Relaxed structures from a DFT study of an ordered alloy with B on 1 of 8 Al sites in AlN (P63mc); wurtzite structure, neutral Al7BN8 cell of symmetry P3m1, in tension along [0001]

They can include metastable forms, forms that only their symmetry keeps from distorting, and reference structures, such as a clean host or a free molecule. Many lattices were held, and may come from another functional.

The crystal with its guest (Al7BN8), relaxed in r2SCAN with its tensile strain held at 1% and its other strains free:
{"group": "P3m1", "cell": {"a": 6.084, "c": 4.913}, "sites": [["Al", "1b", "1/3", "2/3", 0.4986], ["Al", "3d", 0.0019, 0.501, 0.0001], ["Al", "3d", 0.3242, 0.1621, 0.5046], ["B", "1a", 0, 0, 0.9951], ["N", "1a", 0, 0, 0.667], ["N", "1b", "1/3", "2/3", 0.1189], ["N", "3d", 0.3018, 0.1509, 0.1138], ["N", "3d", 0.5008, 0.0017, 0.6164]]}

The crystal with its guest (Al7BN8), relaxed in r2SCAN with its tensile strain held at 2.5% and its other strains free:
{"group": "P3m1", "cell": {"a": 6.069, "c": 4.986}, "sites": [["Al", "1b", "1/3", "2/3", 0.4969], ["Al", "3d", 0.0022, 0.5011, 0.9981], ["Al", "3d", 0.3242, 0.1621, 0.5035], ["B", "1a", 0, 0, 0.9964], ["N", "1a", 0, 0, 0.6679], ["N", "1b", "1/3", "2/3", 0.1207], ["N", "3d", 0.302, 0.151, 0.1146], ["N", "3d", 0.5007, 0.0015, 0.6178]]}

The crystal with its guest (Al7BN8), relaxed in r2SCAN with its tensile strain held at 5% and its other strains free:
{"group": "P3m1", "cell": {"a": 6.047, "c": 5.107}, "sites": [["Al", "1a", 0, 0, 0.5064], ["Al", "3d", 0.1654, 0.3308, 0.0049], ["Al", "3d", 0.5044, 0.0089, 0.4974], ["B", "1c", "2/3", "1/3", 0.9998], ["N", "1a", 0, 0, 0.8775], ["N", "1c", "2/3", "1/3", 0.3315], ["N", "3d", 0.1671, 0.3342, 0.3804], ["N", "3d", 0.5154, 0.0309, 0.8843]]}

The crystal with its guest (Al7BN8), relaxed in r2SCAN with its tensile strain held at 7.5% and its other strains free:
{"group": "P3m1", "cell": {"a": 6.026, "c": 5.229}, "sites": [["Al", "1b", "1/3", "2/3", 0.4915], ["Al", "3d", 0.003, 0.5015, 0.9924], ["Al", "3d", 0.3244, 0.1622, 0.5027], ["B", "1a", 0, 0, 0.0094], ["N", "1a", 0, 0, 0.6635], ["N", "1b", "1/3", "2/3", 0.1241], ["N", "3d", 0.3024, 0.1512, 0.1159], ["N", "3d", 0.5002, 0.0005, 0.6208]]}

The crystal with its guest (Al7BN8), relaxed in r2SCAN with its tensile strain held at 10% and its other strains free:
{"group": "P3m1", "cell": {"a": 6.01, "c": 5.351}, "sites": [["Al", "1a", 0, 0, 0.5085], ["Al", "3d", 0.164, 0.3279, 0.0122], ["Al", "3d", 0.5028, 0.0056, 0.4996], ["B", "1c", "2/3", "1/3", 0.9166], ["N", "1a", 0, 0, 0.8751], ["N", "1c", "2/3", "1/3", 0.3989], ["N", "3d", 0.1668, 0.3337, 0.3771], ["N", "3d", 0.5153, 0.0306, 0.8834]]}

The crystal with its guest (Al7BN8), relaxed in r2SCAN with its tensile strain held at 6.25% and its other strains free:
{"group": "P3m1", "cell": {"a": 6.036, "c": 5.168}, "sites": [["Al", "1a", 0, 0, 0.4922], ["Al", "3d", 0.1652, 0.3305, 0.9938], ["Al", "3d", 0.5045, 0.009, 0.5025], ["B", "1c", "2/3", "1/3", 0.0047], ["N", "1a", 0, 0, 0.1231], ["N", "1c", "2/3", "1/3", 0.6665], ["N", "3d", 0.167, 0.334, 0.6204], ["N", "3d", 0.5154, 0.0309, 0.1159]]}

The crystal with its guest (Al7BN8), relaxed in r2SCAN with its tensile strain held at 9.38% and its other strains free:
{"group": "P3m1", "cell": {"a": 6.013, "c": 5.32}, "sites": [["Al", "1a", 0, 0, 0.4911], ["Al", "3d", 0.1641, 0.3281, 0.9881], ["Al", "3d", 0.5035, 0.007, 0.5007], ["B", "1c", "2/3", "1/3", 0.073], ["N", "1a", 0, 0, 0.1242], ["N", "1c", "2/3", "1/3", 0.612], ["N", "3d", 0.1669, 0.3339, 0.6224], ["N", "3d", 0.5155, 0.031, 0.1168]]}

The crystal with its guest (Al7BN8), relaxed in r2SCAN with its tensile strain held at 9.06% and its other strains free:
{"group": "P3m1", "cell": {"a": 6.013, "c": 5.305}, "sites": [["Al", "1b", "1/3", "2/3", 0.491], ["Al", "3d", 0.0048, 0.5024, 0.9886], ["Al", "3d", 0.3251, 0.1626, 0.5014], ["B", "1a", 0, 0, 0.0562], ["N", "1a", 0, 0, 0.6271], ["N", "1b", "1/3", "2/3", 0.1241], ["N", "3d", 0.3021, 0.151, 0.1167], ["N", "3d", 0.5003, 0.0006, 0.6219]]}

The crystal with its guest (Al7BN8), relaxed in r2SCAN with its tensile strain held at 8.75% and its other strains free:
{"group": "P3m1", "cell": {"a": 6.018, "c": 5.29}, "sites": [["Al", "1c", "2/3", "1/3", 0.4904], ["Al", "3d", 0.1711, 0.3422, 0.5024], ["Al", "3d", 0.337, 0.1685, 0.9907], ["B", "1b", "1/3", "2/3", 0.0251], ["N", "1b", "1/3", "2/3", 0.6529], ["N", "1c", "2/3", "1/3", 0.1241], ["N", "3d", 0.1822, 0.3644, 0.1161], ["N", "3d", 0.333, 0.1665, 0.6213]]}

The crystal with its guest (Al7BN8), relaxed in r2SCAN with its tensile strain held at 8.12% and its other strains free:
{"group": "P3m1", "cell": {"a": 6.023, "c": 5.259}, "sites": [["Al", "1b", "1/3", "2/3", 0.4909], ["Al", "3d", 0.0033, 0.5017, 0.9917], ["Al", "3d", 0.3244, 0.1622, 0.5026], ["B", "1a", 0, 0, 0.0145], ["N", "1a", 0, 0, 0.6606], ["N", "1b", "1/3", "2/3", 0.1241], ["N", "3d", 0.3024, 0.1512, 0.1159], ["N", "3d", 0.5002, 0.0003, 0.6211]]}

The crystal with its guest (Al7BN8), relaxed in PBEsol with its tensile strain held at 1% and its other strains free:
{"group": "P3m1", "cell": {"a": 6.097, "c": 4.919}, "sites": [["Al", "1c", "2/3", "1/3", 0.499], ["Al", "3d", 0.1717, 0.3434, 0.5043], ["Al", "3d", 0.3348, 0.1674, 0.0005], ["B", "1b", "1/3", "2/3", 0.9959], ["N", "1b", "1/3", "2/3", 0.6692], ["N", "1c", "2/3", "1/3", 0.1187], ["N", "3d", 0.1838, 0.3676, 0.113], ["N", "3d", 0.3312, 0.1656, 0.616]]}

The crystal with its guest (Al7BN8), relaxed in PBEsol with its tensile strain held at 2.5% and its other strains free:
{"group": "P3m1", "cell": {"a": 6.081, "c": 4.992}, "sites": [["Al", "1a", 0, 0, 0.5031], ["Al", "3d", 0.1658, 0.3317, 0.0017], ["Al", "3d", 0.505, 0.0099, 0.4968], ["B", "1c", "2/3", "1/3", 0.003], ["N", "1a", 0, 0, 0.8797], ["N", "1c", "2/3", "1/3", 0.3293], ["N", "3d", 0.1676, 0.3351, 0.3825], ["N", "3d", 0.517, 0.034, 0.886]]}

The crystal with its guest (Al7BN8), relaxed in PBEsol with its tensile strain held at 5% and its other strains free:
{"group": "P3m1", "cell": {"a": 6.057, "c": 5.114}, "sites": [["Al", "1a", 0, 0, 0.4939], ["Al", "3d", 0.1656, 0.3312, 0.9953], ["Al", "3d", 0.5049, 0.0098, 0.502], ["B", "1c", "2/3", "1/3", 0.9994], ["N", "1a", 0, 0, 0.1229], ["N", "1c", "2/3", "1/3", 0.6721], ["N", "3d", 0.1673, 0.3346, 0.6195], ["N", "3d", 0.5167, 0.0334, 0.1151]]}

The crystal with its guest (Al7BN8), relaxed in PBEsol with its tensile strain held at 7.5% and its other strains free:
{"group": "P3m1", "cell": {"a": 6.037, "c": 5.235}, "sites": [["Al", "1b", "1/3", "2/3", 0.491], ["Al", "3d", 0.0026, 0.5013, 0.9929], ["Al", "3d", 0.3236, 0.1618, 0.5019], ["B", "1a", 0, 0, 0.004], ["N", "1a", 0, 0, 0.6713], ["N", "1b", "1/3", "2/3", 0.1243], ["N", "3d", 0.3002, 0.1501, 0.1153], ["N", "3d", 0.5004, 0.0008, 0.621]]}

The crystal with its guest (Al7BN8), relaxed in PBEsol with its tensile strain held at 12.5% and its other strains free:
{"group": "P3m1", "cell": {"a": 6.01, "c": 5.479}, "sites": [["Al", "1b", "1/3", "2/3", 0.4909], ["Al", "3d", 0.0054, 0.5027, 0.9871], ["Al", "3d", 0.3297, 0.1649, 0.4988], ["B", "1a", 0, 0, 0.0961], ["N", "1a", 0, 0, 0.589], ["N", "1b", "1/3", "2/3", 0.1263], ["N", "3d", 0.3023, 0.1512, 0.1166], ["N", "3d", 0.5001, 0.0001, 0.6248]]}

The crystal with its guest (Al7BN8), relaxed in PBEsol with its tensile strain held at 8.75% and its other strains free:
{"group": "P3m1", "cell": {"a": 6.029, "c": 5.296}, "sites": [["Al", "1b", "1/3", "2/3", 0.4898], ["Al", "3d", 0.0028, 0.5014, 0.9916], ["Al", "3d", 0.3237, 0.1618, 0.5022], ["B", "1a", 0, 0, 0.0088], ["N", "1a", 0, 0, 0.669], ["N", "1b", "1/3", "2/3", 0.1246], ["N", "3d", 0.3003, 0.1501, 0.1154], ["N", "3d", 0.5002, 0.0004, 0.6213]]}

The crystal with its guest (Al7BN8), relaxed in PBEsol with its tensile strain held at 11.25% and its other strains free:
{"group": "P3m1", "cell": {"a": 6.014, "c": 5.418}, "sites": [["Al", "1b", "1/3", "2/3", 0.4906], ["Al", "3d", 0.0053, 0.5027, 0.9871], ["Al", "3d", 0.3277, 0.1638, 0.4995], ["B", "1a", 0, 0, 0.0835], ["N", "1a", 0, 0, 0.604], ["N", "1b", "1/3", "2/3", 0.1259], ["N", "3d", 0.3014, 0.1507, 0.1163], ["N", "3d", 0.5002, 0.0004, 0.6238]]}

The crystal with its guest (Al7BN8), relaxed in PBEsol with its tensile strain held at 10.63% and its other strains free:
{"group": "P3m1", "cell": {"a": 6.016, "c": 5.388}, "sites": [["Al", "1b", "1/3", "2/3", 0.4906], ["Al", "3d", 0.0051, 0.5026, 0.9872], ["Al", "3d", 0.3266, 0.1633, 0.4997], ["B", "1a", 0, 0, 0.0752], ["N", "1a", 0, 0, 0.6125], ["N", "1b", "1/3", "2/3", 0.1255], ["N", "3d", 0.3011, 0.1505, 0.1166], ["N", "3d", 0.5003, 0.0005, 0.6232]]}

The crystal with its guest (Al7BN8), relaxed in PBEsol with its tensile strain held at 10.32% and its other strains free:
{"group": "P3m1", "cell": {"a": 6.017, "c": 5.373}, "sites": [["Al", "1b", "1/3", "2/3", 0.5096], ["Al", "3d", 0.0047, 0.5023, 0.0122], ["Al", "3d", 0.3256, 0.1628, 0.4997], ["B", "1a", 0, 0, 0.9383], ["N", "1a", 0, 0, 0.3754], ["N", "1b", "1/3", "2/3", 0.8747], ["N", "3d", 0.3009, 0.1504, 0.8834], ["N", "3d", 0.5003, 0.0005, 0.3773]]}

The crystal with its guest (Al7BN8), relaxed in PBEsol with its tensile strain held at 10% and its other strains free:
{"group": "P3m1", "cell": {"a": 6.02, "c": 5.357}, "sites": [["Al", "1a", 0, 0, 0.4892], ["Al", "3d", 0.1649, 0.3298, 0.9899], ["Al", "3d", 0.5047, 0.0094, 0.5022], ["B", "1c", "2/3", "1/3", 0.0248], ["N", "1a", 0, 0, 0.1251], ["N", "1c", "2/3", "1/3", 0.657], ["N", "3d", 0.1668, 0.3336, 0.6219], ["N", "3d", 0.5165, 0.033, 0.1152]]}

The crystal with its guest (Al7BN8), relaxed in RPBE with its tensile strain held at 1% and its other strains free:
{"group": "P3m1", "cell": {"a": 6.161, "c": 4.978}, "sites": [["Al", "1b", "1/3", "2/3", 0.4984], ["Al", "3d", 0.0019, 0.501, 0], ["Al", "3d", 0.3238, 0.1619, 0.5046], ["B", "1a", 0, 0, 0.9956], ["N", "1a", 0, 0, 0.6687], ["N", "1b", "1/3", "2/3", 0.1187], ["N", "3d", 0.3001, 0.15, 0.1135], ["N", "3d", 0.5009, 0.0018, 0.6162]]}

The crystal with its guest (Al7BN8), relaxed in RPBE with its tensile strain held at 2.5% and its other strains free:
{"group": "P3m1", "cell": {"a": 6.146, "c": 5.052}, "sites": [["Al", "1c", "2/3", "1/3", 0.4964], ["Al", "3d", 0.1714, 0.3428, 0.5036], ["Al", "3d", 0.3355, 0.1677, 0.998], ["B", "1b", "1/3", "2/3", 0.9968], ["N", "1b", "1/3", "2/3", 0.6699], ["N", "1c", "2/3", "1/3", 0.1202], ["N", "3d", 0.1831, 0.3663, 0.1144], ["N", "3d", 0.3318, 0.1659, 0.6176]]}

The crystal with its guest (Al7BN8), relaxed in RPBE with its tensile strain held at 5% and its other strains free:
{"group": "P3m1", "cell": {"a": 6.123, "c": 5.175}, "sites": [["Al", "1c", "2/3", "1/3", 0.5067], ["Al", "3d", 0.1713, 0.3427, 0.4971], ["Al", "3d", 0.3358, 0.1679, 0.0047], ["B", "1b", "1/3", "2/3", 0.9998], ["N", "1b", "1/3", "2/3", 0.3294], ["N", "1c", "2/3", "1/3", 0.8779], ["N", "3d", 0.1829, 0.3658, 0.8849], ["N", "3d", 0.3324, 0.1662, 0.3807]]}

The crystal with its guest (Al7BN8), relaxed in RPBE with its tensile strain held at 7.5% and its other strains free:
{"group": "P3m1", "cell": {"a": 6.105, "c": 5.298}, "sites": [["Al", "1b", "1/3", "2/3", 0.4907], ["Al", "3d", 0.0029, 0.5014, 0.9929], ["Al", "3d", 0.3241, 0.162, 0.5033], ["B", "1a", 0, 0, 0.0077], ["N", "1a", 0, 0, 0.6675], ["N", "1b", "1/3", "2/3", 0.123], ["N", "3d", 0.3009, 0.1504, 0.1151], ["N", "3d", 0.5001, 0.0003, 0.6204]]}

The crystal with its guest (Al7BN8), relaxed in RPBE with its tensile strain held at 10% and its other strains free:
{"group": "P3m1", "cell": {"a": 6.087, "c": 5.421}, "sites": [["Al", "1c", "2/3", "1/3", 0.5083], ["Al", "3d", 0.1696, 0.3393, 0.4995], ["Al", "3d", 0.3389, 0.1694, 0.0117], ["B", "1b", "1/3", "2/3", 0.9135], ["N", "1b", "1/3", "2/3", 0.4015], ["N", "1c", "2/3", "1/3", 0.8752], ["N", "3d", 0.1826, 0.3651, 0.8841], ["N", "3d", 0.3328, 0.1664, 0.3772]]}

The crystal with its guest (Al7BN8), relaxed in RPBE with its tensile strain held at 6.25% and its other strains free:
{"group": "P3m1", "cell": {"a": 6.113, "c": 5.236}, "sites": [["Al", "1b", "1/3", "2/3", 0.4921], ["Al", "3d", 0.0027, 0.5014, 0.9939], ["Al", "3d", 0.324, 0.162, 0.503], ["B", "1a", 0, 0, 0.0039], ["N", "1a", 0, 0, 0.6689], ["N", "1b", "1/3", "2/3", 0.1229], ["N", "3d", 0.3008, 0.1504, 0.1153], ["N", "3d", 0.5004, 0.0007, 0.6199]]}

The crystal with its guest (Al7BN8), relaxed in RPBE with its tensile strain held at 9.38% and its other strains free:
{"group": "P3m1", "cell": {"a": 6.089, "c": 5.391}, "sites": [["Al", "1b", "1/3", "2/3", 0.4918], ["Al", "3d", 0.0055, 0.5027, 0.9881], ["Al", "3d", 0.326, 0.163, 0.5008], ["B", "1a", 0, 0, 0.0755], ["N", "1a", 0, 0, 0.611], ["N", "1b", "1/3", "2/3", 0.1242], ["N", "3d", 0.3009, 0.1504, 0.1161], ["N", "3d", 0.5003, 0.0007, 0.6221]]}

The crystal with its guest (Al7BN8), relaxed in RPBE with its tensile strain held at 9.06% and its other strains free:
{"group": "P3m1", "cell": {"a": 6.09, "c": 5.375}, "sites": [["Al", "1b", "1/3", "2/3", 0.4917], ["Al", "3d", 0.0052, 0.5026, 0.9885], ["Al", "3d", 0.3254, 0.1627, 0.5011], ["B", "1a", 0, 0, 0.0675], ["N", "1a", 0, 0, 0.618], ["N", "1b", "1/3", "2/3", 0.1241], ["N", "3d", 0.3008, 0.1504, 0.1161], ["N", "3d", 0.5003, 0.0007, 0.6218]]}

The crystal with its guest (Al7BN8), relaxed in RPBE with its tensile strain held at 8.75% and its other strains free:
{"group": "P3m1", "cell": {"a": 6.095, "c": 5.36}, "sites": [["Al", "1a", 0, 0, 0.5095], ["Al", "3d", 0.1648, 0.3296, 0.0089], ["Al", "3d", 0.5047, 0.0093, 0.4969], ["B", "1c", "2/3", "1/3", 0.9763], ["N", "1a", 0, 0, 0.8761], ["N", "1c", "2/3", "1/3", 0.3444], ["N", "3d", 0.1668, 0.3337, 0.379], ["N", "3d", 0.5163, 0.0326, 0.885]]}

The crystal with its guest (Al7BN8), relaxed in RPBE with its tensile strain held at 8.12% and its other strains free:
{"group": "P3m1", "cell": {"a": 6.1, "c": 5.329}, "sites": [["Al", "1a", 0, 0, 0.5093], ["Al", "3d", 0.165, 0.33, 0.0079], ["Al", "3d", 0.5047, 0.0094, 0.4968], ["B", "1c", "2/3", "1/3", 0.9863], ["N", "1a", 0, 0, 0.8764], ["N", "1c", "2/3", "1/3", 0.3369], ["N", "3d", 0.1668, 0.3337, 0.3793], ["N", "3d", 0.5163, 0.0325, 0.885]]}
